Relaxed structures from a DFT study of an O vacancy near the interface of amorphous Al2O3 on amorphous InGaZnO4

They can include metastable forms and reference structures, such as a clean host or a free molecule. Learned potentials proposed many of the starting structures, and made any amorphous part.

A periodic cell (Al52Ga20In20O157Zn20, charge +1, net moment 1 μB), relaxed in HSE06:
269
Lattice="11 0 0 0 11 0 0 0 25.6374" pbc="T T T"
O 7.605 9.525 0.243
O 0.283 9.953 0.242
Ga 8.288 3.788 0.31
Zn 6.902 0.309 0.506
In 2.588 3.976 0.491
Zn 3.629 0.556 0.62
O 5.707 7.236 0.664
Ga 5.692 5.346 1.119
O 8.987 5.352 1.081
In 3.571 7.531 1.073
O 1.394 7.734 1.126
In 9.416 9.089 1.127
O 5.916 3.279 1.193
In 10.966 6.158 1.167
O 3.838 5.427 1.306
O 3.373 9.767 1.466
O 3.106 2.224 1.573
O 9.024 2.685 1.617
Zn 10.932 2.888 1.629
O 0.415 0.976 1.742
Zn 1.507 9.662 1.83
O 5.645 0.35 2.034
O 0.903 4.453 2.176
Ga 5.828 2.082 2.541
O 9.706 7.516 2.587
O 8.878 10.459 2.673
O 6.365 5.597 2.927
Zn 8.449 5.777 2.936
Ga 10.445 0.275 3.123
O 4.312 7.759 3.133
In 4.503 9.922 3.233
Ga 2.909 1.939 3.352
Zn 8.761 2.767 3.528
O 0.496 9.698 3.535
O 1.109 6.663 3.741
O 7.097 1.839 3.889
O 4.627 2.606 3.872
Ga 1.37 4.792 3.94
O 3.037 0.229 3.975
Ga 10.831 7.952 4.012
Zn 5.024 4.623 4.067
O 1.71 2.878 4.313
O 9.139 4.482 4.253
Zn 2.916 7.091 4.319
In 6.051 7.356 4.349
O 6.193 9.425 4.294
O 10.016 1.439 4.444
In 7.662 10.857 4.497
O 3.206 5.12 4.582
Zn 1.785 10.168 4.992
O 7.908 6.916 5.128
O 2.959 8.707 5.348
Ga 5.715 2.196 5.499
Zn 0.035 2.682 5.571
O 6.145 4.019 5.585
O 0.735 4.646 5.763
O 10.743 8 5.845
O 8.906 10.021 5.921
In 8.121 4.949 5.954
O 6.616 0.758 6.204
In 2.719 3.767 6.226
O 5.161 6.721 6.194
O 4.079 2.046 6.521
Zn 0.235 6.238 6.644
In 8.697 8.103 6.78
O 0.976 10.535 6.751
In 3.913 8.112 7.037
O 1.375 2.338 7.077
O 9.613 2.382 7.131
In 9.906 0.259 7.209
Zn 2.692 0.679 7.243
O 9.39 6.104 7.365
Zn 5.552 5.239 7.497
O 1.761 7.21 7.575
Ga 0.832 8.831 7.553
O 4.148 10.189 7.725
O 7.372 4.369 7.844
O 3.881 4.311 7.884
O 7 8.599 8
In 6.289 10.656 7.997
Ga 4.336 2.579 8.399
O 10.17 8.776 8.436
In 7.928 2.456 8.509
O 8.272 0.282 8.611
In 0.132 2.905 8.651
O 5.942 1.744 8.781
Zn 8.577 5.426 9.031
O 3.047 1.383 9.129
O 4.131 7.817 9.103
O 10.778 0.863 9.198
O 1.875 9.367 9.162
Zn 2.187 7.155 9.523
O 5.897 5.726 9.588
Ga 3.761 9.605 9.562
O 9.419 3.714 9.659
Zn 1.39 0.057 9.804
In 6.251 7.775 9.773
O 1.41 3.707 10.04
Ga 10.067 7.937 10.095
O 5.594 9.977 10.088
O 4.423 3.201 10.378
O 8.518 6.895 10.357
In 9.252 0.308 10.53
O 0.487 6.861 10.523
Ga 2.683 2.48 10.719
Ga 4.698 4.969 10.7
Zn 5.897 1.839 10.807
O 7.829 1.814 10.774
O 3.075 6.052 10.956
O 9.758 9.454 11.277
O 1.846 0.942 11.374
O 3.296 9.529 11.496
In 1.212 5.088 11.618
In 9.073 3.189 11.71
O 5.658 7.675 11.889
Zn 5.031 10.352 11.962
Zn 8.639 6.064 12.223
O 10.183 1.443 12.336
O 5.107 1.241 12.428
Ga 4.06 6.831 12.399
O 2.39 3.177 12.478
O 10.321 4.699 12.498
O 7.651 4.438 12.583
O 4.773 5.136 12.59
Ga 1.19 1.575 12.923
Ga 2.143 9.346 12.905
Ga 9.757 9.107 13.105
O 8.409 7.805 13.177
O 0.47 8.387 13.313
Ga 6.638 8.126 13.366
O 3.009 7.75 13.533
O 6.157 9.938 13.583
Zn 3.779 3.852 13.671
O 1.373 5.429 13.832
O 1.665 10.881 13.85
O 7.651 2.049 13.984
Ga 5.922 1.404 14.07
O 0.522 2.601 14.303
Al 7.422 3.92 14.273
Al 10.788 4.513 14.318
Al 0.703 6.994 14.383
In 9.602 1.486 14.505
O 9.578 10.343 14.454
O 5.511 3.182 14.782
O 10.129 6.274 14.797
O 9.209 3.743 14.928
O 5.578 7.844 14.914
O 7.212 5.617 15.041
Al 5.251 9.684 15.078
O 3.492 9.54 15.176
O 4.028 5.943 15.418
Al 3.451 7.66 15.366
O 2.961 3.628 15.604
Al 2.071 10.592 15.62
Al 8.675 6.432 15.84
O 1.766 7.098 15.76
Al 2.277 5.297 15.906
Al 1.256 2.653 16.049
Al 5.744 6.204 16.013
O 0.511 4.358 16.09
O 2.253 1.208 16.182
O 8.769 8.214 16.185
Al 9.748 9.737 16.16
O 0.537 9.872 16.327
Al 4.584 3.353 16.384
O 10.486 1.929 16.53
Al 9.699 3.58 16.743
O 5.734 9.74 16.751
O 8.327 10.58 16.857
O 5.679 4.615 17.035
O 8.81 5.166 17.134
Al 7.339 8.942 17.137
O 7.94 2.737 17.212
O 3.89 7.803 17.233
O 6.794 7.044 17.26
O 2.854 10.334 17.578
O 4.392 2.203 17.708
Al 7.274 4.303 17.689
O 2.462 5.356 17.706
Al 7.988 1.061 17.82
Al 4.317 9.402 17.808
Al 2.712 1.241 18.018
O 1.55 2.744 17.982
Al 1.049 9.743 18.068
Al 2.728 6.987 18.302
O 10.281 3.619 18.507
O 1.413 8.104 18.534
O 6.492 0.631 18.628
Al 1.155 4.456 18.586
O 10.268 9.289 18.601
Al 10.932 1.915 18.689
O 0.983 0.369 18.789
O 0.118 5.884 18.802
O 9.382 0.989 18.898
O 7.168 8.868 18.879
Al 7.279 7.039 19.067
Al 9.473 5.198 19.225
Al 10.742 7.59 19.244
Al 5.194 1.711 19.338
O 7.509 4.909 19.309
O 9.006 6.97 19.3
O 4.67 9.459 19.582
O 3.485 1.061 19.686
Al 9.488 10.429 19.727
O 3.492 6.857 19.889
Al 6.459 10.188 19.905
O 1.896 4.389 20.288
O 6.013 6.602 20.256
O 0.538 2.035 20.437
O 6.041 2.98 20.358
Al 1.009 0.307 20.717
Al 6.195 4.812 20.748
Al 4.882 7.92 20.736
O 8.041 10.518 20.672
O 2.173 9.925 20.799
O 5.583 0.559 20.861
O 9.825 4.84 20.932
Al 3.831 10.698 20.85
Al 2.977 5.616 21.022
O 0.185 7.587 20.964
O 10.528 10.424 21.093
Al 1.348 3.151 21.459
O 6.233 8.981 21.47
O 4.413 4.724 21.58
Al 6.628 1.839 21.775
Al 0.096 5.912 21.818
Al 1.719 8.298 21.762
O 3.64 8.304 21.997
O 1.862 6.383 22.144
O 8.297 2.476 22.217
Al 7.632 9.774 22.209
O 7.226 5.008 22.265
Al 8.909 4.329 22.383
O 1.037 0.582 22.519
O 2.743 2.578 22.454
O 0.473 4.085 22.636
O 3.886 0.053 22.678
Al 4.176 3.528 22.887
Al 10.655 10.336 22.885
O 6.997 0.242 23.041
O 9.093 9.169 23.006
O 5.664 2.608 23.065
O 9.805 6.06 23.067
Al 2.505 0.971 23.289
O 0.808 8.95 23.268
O 5.062 6.523 23.586
Al 4.153 7.969 23.636
Al 6.606 5.837 23.72
Al 5.348 10.9 23.668
Al 8.726 1.819 23.828
Al 9.286 7.556 23.784
O 10.015 0.613 24.154
O 9.335 3.635 24.184
O 7.594 7.245 24.21
O 5.367 9.207 24.246
Al 0.122 3.973 24.33
O 4.073 3.584 24.657
O 2.828 8.06 24.752
O 2.172 0.595 24.936
Al 5.735 2.767 24.974
Al 1.054 8.443 25.014
O 5.186 0.943 25.085
O 7.52 2.043 25.131
O 6.69 4.669 25.091
O 1.014 5.17 25.231
O 10.276 7.721 25.246
Al 6.557 8.288 25.216
O 0.57 2.607 25.344
Al 0.472 0.779 25.5

A periodic cell (Al52Ga20In20O157Zn20), relaxed in HSE06:
269
Lattice="11 0 0 0 11 0 0 0 25.6374" pbc="T T T"
O 7.602 9.515 0.241
O 0.286 9.945 0.237
Ga 8.29 3.78 0.299
Zn 6.889 0.296 0.5
In 2.585 3.966 0.482
Zn 3.63 0.548 0.62
O 5.712 7.228 0.666
Ga 5.69 5.335 1.116
O 8.984 5.347 1.074
In 3.573 7.524 1.068
O 1.394 7.724 1.117
In 9.416 9.083 1.124
O 5.905 3.266 1.188
In 10.963 6.151 1.159
O 3.836 5.419 1.292
O 3.372 9.756 1.466
O 3.098 2.217 1.571
O 9.023 2.683 1.611
Zn 10.932 2.881 1.627
O 0.409 0.969 1.733
Zn 1.506 9.651 1.828
O 5.628 0.343 2.026
O 0.898 4.451 2.176
Ga 5.83 2.071 2.542
O 9.712 7.506 2.58
O 8.884 10.446 2.675
O 6.365 5.585 2.922
Zn 8.447 5.769 2.933
Ga 10.45 0.268 3.124
O 4.314 7.746 3.127
In 4.494 9.91 3.242
Ga 2.91 1.936 3.353
Zn 8.761 2.762 3.525
O 0.503 9.692 3.534
O 1.125 6.665 3.741
O 7.103 1.822 3.882
O 4.63 2.594 3.873
Ga 1.374 4.79 3.94
O 3.026 0.223 3.968
Ga 10.834 7.944 4.009
Zn 5.033 4.611 4.076
O 9.139 4.478 4.25
O 1.712 2.877 4.312
Zn 2.93 7.086 4.338
In 6.052 7.349 4.349
O 6.202 9.417 4.275
O 10.025 1.446 4.432
In 7.666 10.849 4.51
O 3.212 5.113 4.577
Zn 1.788 10.155 5.004
O 7.91 6.912 5.123
O 3.005 8.72 5.339
Ga 5.714 2.185 5.513
Zn 0.034 2.675 5.583
O 6.162 4.003 5.577
O 0.74 4.65 5.761
O 10.741 7.996 5.836
O 8.92 10.025 5.927
In 8.127 4.946 5.957
O 6.606 0.737 6.204
In 2.722 3.763 6.228
O 5.158 6.719 6.191
O 4.08 2.043 6.527
Zn 0.247 6.248 6.644
In 8.701 8.104 6.784
O 0.987 10.53 6.76
O 1.376 2.338 7.077
O 9.62 2.37 7.142
In 3.935 8.129 7.053
In 9.91 0.246 7.245
Zn 2.7 0.678 7.265
O 9.399 6.108 7.358
Zn 5.561 5.262 7.528
O 1.772 7.223 7.572
Ga 0.848 8.842 7.592
O 7.384 4.373 7.845
O 4.15 10.196 7.75
O 3.888 4.316 7.868
O 7 8.595 7.996
In 6.294 10.662 8.031
Ga 4.342 2.588 8.414
O 10.174 8.781 8.44
In 7.941 2.465 8.534
O 8.279 0.277 8.634
In 0.149 2.904 8.668
O 5.951 1.755 8.787
Zn 8.595 5.438 9.033
O 3.041 1.4 9.135
O 4.14 7.821 9.114
O 10.79 0.859 9.213
O 1.881 9.372 9.183
Zn 2.194 7.152 9.531
O 5.898 5.738 9.566
Ga 3.779 9.602 9.601
O 9.445 3.739 9.659
Zn 1.412 0.064 9.83
In 6.28 7.787 9.805
O 1.422 3.729 10.043
Ga 10.07 7.949 10.111
O 5.618 9.975 10.1
O 4.423 3.224 10.356
O 8.514 6.91 10.35
O 0.489 6.864 10.516
In 9.262 0.325 10.566
O 7.853 1.858 10.746
Ga 2.694 2.506 10.738
Ga 4.702 4.988 10.692
Zn 5.919 1.883 10.843
O 3.077 6.063 10.959
O 9.756 9.455 11.291
O 1.837 0.981 11.382
O 3.315 9.579 11.505
In 1.227 5.098 11.648
In 9.087 3.222 11.719
O 5.696 7.634 11.886
Zn 5.072 10.41 11.995
Zn 8.593 6.097 12.245
O 10.168 1.457 12.333
O 5.132 1.303 12.435
Ga 4.093 6.834 12.401
O 2.389 3.213 12.488
O 10.334 4.724 12.517
O 7.652 4.452 12.578
O 4.784 5.131 12.57
Ga 1.183 1.58 12.942
Ga 2.172 9.346 12.923
Ga 9.742 9.085 13.125
O 8.376 7.806 13.203
O 0.473 8.386 13.327
O 3.03 7.751 13.519
Ga 6.575 8.099 13.457
O 6.111 9.858 13.583
Zn 3.805 3.861 13.68
O 1.648 10.883 13.841
O 1.38 5.436 13.882
O 7.606 2.069 13.996
Ga 5.826 1.427 14.209
O 0.51 2.597 14.311
Al 7.398 3.909 14.268
Al 10.783 4.534 14.343
Al 0.729 7.018 14.428
O 9.578 10.355 14.446
In 9.553 1.504 14.505
O 5.505 3.284 14.783
O 10.148 6.291 14.84
O 9.214 3.742 14.931
O 5.535 7.678 14.923
O 7.246 5.573 15.069
Al 5.202 10.224 15.08
O 3.511 9.581 15.161
Al 3.597 7.681 15.33
O 4.014 5.875 15.428
O 2.93 3.602 15.614
Al 2.059 10.578 15.606
O 1.84 7.137 15.762
Al 2.297 5.311 15.882
Al 8.671 6.434 15.864
Al 1.258 2.65 16.049
Al 5.751 6.167 15.992
O 0.492 4.348 16.115
Al 9.738 9.747 16.147
O 2.227 1.186 16.191
O 8.765 8.224 16.173
O 0.527 9.862 16.323
Al 4.567 3.381 16.386
O 10.48 1.92 16.546
Al 9.71 3.581 16.744
O 5.719 9.726 16.704
O 8.318 10.585 16.847
O 5.672 4.615 17.075
Al 7.306 8.935 17.085
O 7.942 2.74 17.213
O 8.83 5.165 17.162
O 6.83 7.014 17.244
O 3.928 7.779 17.236
O 2.855 10.319 17.587
O 4.378 2.213 17.709
Al 7.279 4.307 17.684
O 2.451 5.347 17.697
Al 7.984 1.062 17.806
Al 4.326 9.386 17.775
Al 2.708 1.232 18.008
O 1.548 2.731 17.988
Al 1.052 9.732 18.056
Al 2.729 6.983 18.266
O 10.286 3.613 18.517
O 1.412 8.095 18.533
O 6.485 0.635 18.619
Al 1.142 4.449 18.563
O 10.269 9.279 18.602
Al 10.928 1.904 18.67
O 0.975 0.353 18.791
O 0.112 5.882 18.806
O 7.144 8.869 18.84
O 9.373 0.986 18.896
Al 7.279 7.049 19.045
Al 9.466 5.194 19.214
Al 10.74 7.586 19.241
Al 5.184 1.713 19.321
O 7.514 4.89 19.316
O 9 6.971 19.312
O 4.665 9.458 19.569
O 3.48 1.058 19.684
Al 9.488 10.424 19.713
O 3.484 6.853 19.871
Al 6.453 10.185 19.878
O 6.013 6.6 20.238
O 1.889 4.382 20.277
O 0.531 2.021 20.435
O 6.029 2.977 20.356
Al 1.004 0.297 20.708
Al 6.199 4.812 20.728
Al 4.872 7.914 20.706
O 8.036 10.495 20.652
O 2.171 9.916 20.803
Al 3.83 10.691 20.833
O 5.583 0.552 20.854
O 9.82 4.836 20.928
Al 2.972 5.61 20.999
O 0.18 7.583 20.964
O 10.519 10.42 21.09
Al 1.346 3.143 21.443
O 6.225 8.971 21.46
O 4.41 4.726 21.574
Al 6.619 1.838 21.758
Al 0.092 5.905 21.804
Al 1.718 8.287 21.75
O 3.641 8.285 21.988
O 1.86 6.372 22.133
O 8.289 2.468 22.209
Al 7.628 9.761 22.189
O 7.222 5.001 22.26
O 2.741 2.568 22.445
Al 8.906 4.319 22.371
O 1.034 0.567 22.518
O 0.471 4.071 22.628
O 3.886 0.041 22.669
Al 4.173 3.523 22.873
Al 10.653 10.326 22.876
O 7.004 0.231 23.034
O 9.086 9.158 22.998
O 5.66 2.599 23.059
O 9.809 6.05 23.066
Al 2.505 0.961 23.279
O 0.805 8.938 23.264
O 5.061 6.513 23.604
Al 4.154 7.96 23.625
Al 6.605 5.825 23.715
Al 5.35 10.89 23.653
Al 8.712 1.8 23.816
Al 9.287 7.547 23.775
O 10.01 0.602 24.15
O 9.329 3.623 24.177
O 7.596 7.232 24.207
O 5.369 9.197 24.239
Al 0.117 3.963 24.319
O 4.069 3.574 24.647
O 2.831 8.056 24.746
O 2.175 0.592 24.93
Al 5.73 2.756 24.967
Al 1.055 8.436 25.007
O 5.183 0.93 25.074
O 7.514 2.032 25.126
O 6.689 4.657 25.088
O 1.01 5.159 25.225
O 10.273 7.716 25.241
Al 6.556 8.275 25.209
O 0.567 2.6 25.339
Al 0.472 0.771 25.491

A periodic cell (Al52Ga20In20O158Zn20), relaxed in r2SCAN:
270
Lattice="11 0 0 0 11 0 0 0 25.6374" pbc="T T T"
O 7.57 9.493 0.246
O 0.279 9.926 0.24
Ga 8.26 3.746 0.297
In 2.557 3.963 0.482
Zn 6.861 0.26 0.584
Zn 3.592 0.538 0.682
O 5.703 7.189 0.652
O 8.952 5.329 1.047
Ga 5.685 5.306 1.084
In 10.933 6.144 1.138
In 3.574 7.523 1.081
O 1.382 7.713 1.121
In 9.408 9.101 1.103
O 5.884 3.245 1.173
O 3.829 5.398 1.317
O 3.357 9.765 1.54
O 3.089 2.225 1.601
O 9.029 2.662 1.6
Zn 10.938 2.893 1.636
O 0.402 0.978 1.735
Zn 1.488 9.64 1.833
O 5.642 0.331 2.139
O 0.888 4.474 2.182
O 9.695 7.508 2.546
Ga 5.816 2.092 2.555
O 8.865 10.497 2.645
O 6.408 5.578 2.872
Zn 8.457 5.779 2.91
Ga 10.443 0.295 3.136
O 4.36 7.737 3.105
Ga 2.894 2.011 3.392
In 4.409 9.921 3.385
Zn 8.819 2.825 3.514
O 0.49 9.719 3.529
O 1.157 6.728 3.731
O 7.136 1.949 3.86
O 4.631 2.678 3.881
Zn 5.034 4.694 4.008
Ga 1.367 4.868 3.952
Ga 10.811 7.962 3.969
O 2.973 0.325 4.058
O 9.268 4.534 4.229
O 1.702 2.987 4.34
Zn 2.962 7.148 4.335
In 6.111 7.378 4.287
O 10.07 1.502 4.444
O 6.179 9.46 4.372
In 7.64 10.925 4.444
O 3.237 5.193 4.561
Zn 1.723 10.196 5.038
O 7.976 6.961 5.057
O 3.106 8.864 5.207
Ga 5.772 2.347 5.488
O 6.207 4.168 5.532
Zn 0.092 2.775 5.583
O 0.803 4.798 5.844
O 10.727 8.069 5.77
In 8.244 5.019 5.944
O 8.962 10.155 5.857
O 6.652 0.877 6.135
O 5.165 6.829 6.132
In 2.785 3.933 6.267
O 4.17 2.244 6.556
Zn 0.3 6.438 6.666
In 8.761 8.229 6.705
O 1.021 10.647 6.799
In 4.031 8.316 6.978
O 1.479 2.435 7.089
O 9.725 2.513 7.11
In 9.975 0.385 7.168
Zn 2.783 0.869 7.264
Zn 5.651 5.401 7.412
O 9.427 6.249 7.378
O 1.851 7.502 7.576
O 4.135 10.383 7.663
O 7.428 4.442 7.806
O 7.009 8.79 7.821
O 3.963 4.525 7.914
Ga 0.949 9.108 7.854
In 6.343 10.838 7.92
Ga 4.459 2.788 8.43
In 8.07 2.576 8.532
O 10.228 8.891 8.497
O 8.378 0.363 8.585
O 6.056 1.874 8.71
In 0.272 3.081 8.679
Zn 8.529 5.585 9.023
O 4.23 8.048 9.079
O 3.198 1.597 9.222
O 10.896 1.027 9.261
O 6.064 6.033 9.391
O 1.954 9.699 9.368
Zn 2.286 7.206 9.468
O 9.531 3.922 9.587
Ga 3.832 9.816 9.55
In 6.415 8.083 9.691
Zn 1.595 0.485 9.952
O 5.641 10.221 9.998
O 1.569 3.88 10.057
Ga 10.11 7.988 10.146
O 4.723 3.45 10.331
O 8.424 7.122 10.292
In 9.35 0.327 10.535
Ga 4.87 5.267 10.543
O 0.573 6.932 10.468
Zn 6.039 1.881 10.713
O 7.985 1.945 10.707
Ga 2.943 2.838 10.865
O 3.267 6.299 10.852
O 9.84 9.458 11.331
O 2.14 1.313 11.572
In 9.309 3.319 11.625
In 1.421 5.287 11.715
O 3.447 9.357 11.684
O 5.934 8.434 12.05
Zn 7.676 6.371 12.095
Ga 4.257 7.471 12.051
Zn 5.226 10.314 12.068
O 5.42 5.92 12.219
O 5.173 1.192 12.255
O 10.209 1.37 12.318
O 2.949 3.939 12.357
O 7.854 4.534 12.414
O 10.683 4.507 12.541
Ga 1.022 1.365 12.958
Ga 9.845 8.968 13.137
Ga 2.312 9.212 13.241
O 8.338 7.839 13.272
O 0.555 8.238 13.416
Zn 4.262 4.699 13.479
O 3.194 7.496 13.513
Ga 5.896 1.833 13.775
O 7.724 2.093 13.802
Ga 6.703 8.503 13.818
O 1.398 10.781 13.827
O 5.745 3.646 14.091
Al 7.571 3.974 14.073
O 1.468 5.364 14.095
O 6.391 10.274 14.127
O 0.643 2.546 14.288
Al 10.916 4.391 14.337
O 9.478 10.238 14.413
In 9.539 1.411 14.546
Al 0.768 6.931 14.593
O 9.281 3.703 14.875
O 10.191 6.271 14.916
O 7.332 5.541 14.997
O 3.07 9.365 15.053
O 5.765 7.669 15.236
O 4.07 5.784 15.262
Al 3.594 7.628 15.346
O 5.408 1.401 15.538
Al 1.813 10.466 15.615
O 2.987 3.415 15.725
Al 8.714 6.364 15.819
Al 6.299 10.897 15.77
Al 2.37 5.126 15.85
Al 5.75 5.783 15.857
O 1.916 7.014 15.899
Al 1.298 2.545 16.06
Al 9.412 9.704 16.132
O 2.148 1.03 16.242
O 0.493 4.215 16.178
O 8.389 8.17 16.21
Al 4.535 2.806 16.381
O 0.244 9.794 16.352
O 10.443 1.836 16.488
O 8.039 10.954 16.465
Al 9.701 3.519 16.724
O 5.65 4.172 16.786
O 5.561 9.718 16.806
Al 6.634 8.229 16.917
O 8.834 5.125 17.145
O 7.958 2.755 17.219
O 3.934 7.707 17.242
O 6.601 6.452 17.369
Al 7.21 4.321 17.606
O 2.652 10.172 17.623
O 2.458 5.228 17.689
Al 4.148 9.342 17.797
Al 7.914 1.131 17.85
O 4.207 1.98 17.9
O 1.469 2.592 18.037
Al 0.865 9.618 18.05
Al 2.567 1.068 18.108
Al 2.626 6.904 18.179
O 10.22 3.503 18.521
Al 1.117 4.351 18.521
O 1.282 7.99 18.512
O 6.429 0.556 18.6
O 10.104 9.16 18.61
Al 10.865 1.823 18.722
O 6.854 8.559 18.685
O 0.838 0.23 18.836
O 0.06 5.767 18.817
O 9.304 0.873 18.867
Al 7.183 6.81 19.129
Al 9.416 5.056 19.213
O 7.428 4.75 19.311
O 8.911 6.831 19.343
Al 10.638 7.463 19.253
Al 5.059 1.542 19.433
O 4.538 9.359 19.573
Al 9.442 10.339 19.731
O 3.291 0.891 19.846
O 3.385 6.776 19.826
Al 6.358 9.983 19.775
O 1.841 4.273 20.255
O 5.899 6.415 20.296
O 5.948 2.82 20.413
O 0.445 1.929 20.481
O 7.941 10.254 20.544
Al 0.967 0.207 20.741
Al 4.781 7.776 20.673
O 5.518 0.376 20.839
Al 6.109 4.647 20.753
O 2.052 9.762 20.837
O 9.752 4.721 20.939
Al 3.736 10.493 20.913
Al 2.909 5.514 20.957
O 0.074 7.488 20.978
O 10.431 10.391 21.125
Al 1.31 3.056 21.443
O 6.162 8.793 21.407
O 4.333 4.614 21.571
Al 1.634 8.178 21.75
Al 6.558 1.68 21.791
Al 0.032 5.802 21.806
O 3.594 8.22 21.976
O 1.809 6.292 22.103
Al 7.54 9.623 22.14
O 8.235 2.35 22.224
O 7.159 4.886 22.263
Al 8.832 4.203 22.369
O 2.689 2.482 22.469
O 1.003 0.462 22.557
O 0.456 4.016 22.622
O 3.836 10.934 22.725
Al 4.119 3.436 22.888
Al 10.592 10.253 22.901
O 6.929 0.115 22.983
O 9.018 9.094 22.993
O 5.596 2.478 23.081
O 9.771 5.963 23.089
Al 2.469 0.888 23.309
O 0.735 8.845 23.27
O 5 6.42 23.597
Al 4.127 7.891 23.611
Al 6.563 5.77 23.693
Al 5.306 10.817 23.705
Al 8.699 1.744 23.846
Al 9.261 7.483 23.768
O 9.981 0.544 24.187
O 9.299 3.552 24.167
O 7.559 7.176 24.186
O 5.353 9.116 24.23
Al 0.085 3.95 24.31
O 4.041 3.521 24.662
O 2.817 8.043 24.748
O 2.159 0.57 24.974
Al 5.699 2.689 24.977
Al 1.036 8.399 25.01
O 5.16 0.855 25.135
O 7.481 1.964 25.14
O 6.673 4.606 25.065
O 0.985 5.161 25.199
O 10.239 7.689 25.242
Al 6.554 8.234 25.207
O 0.552 2.594 25.339
Al 0.45 0.76 25.507
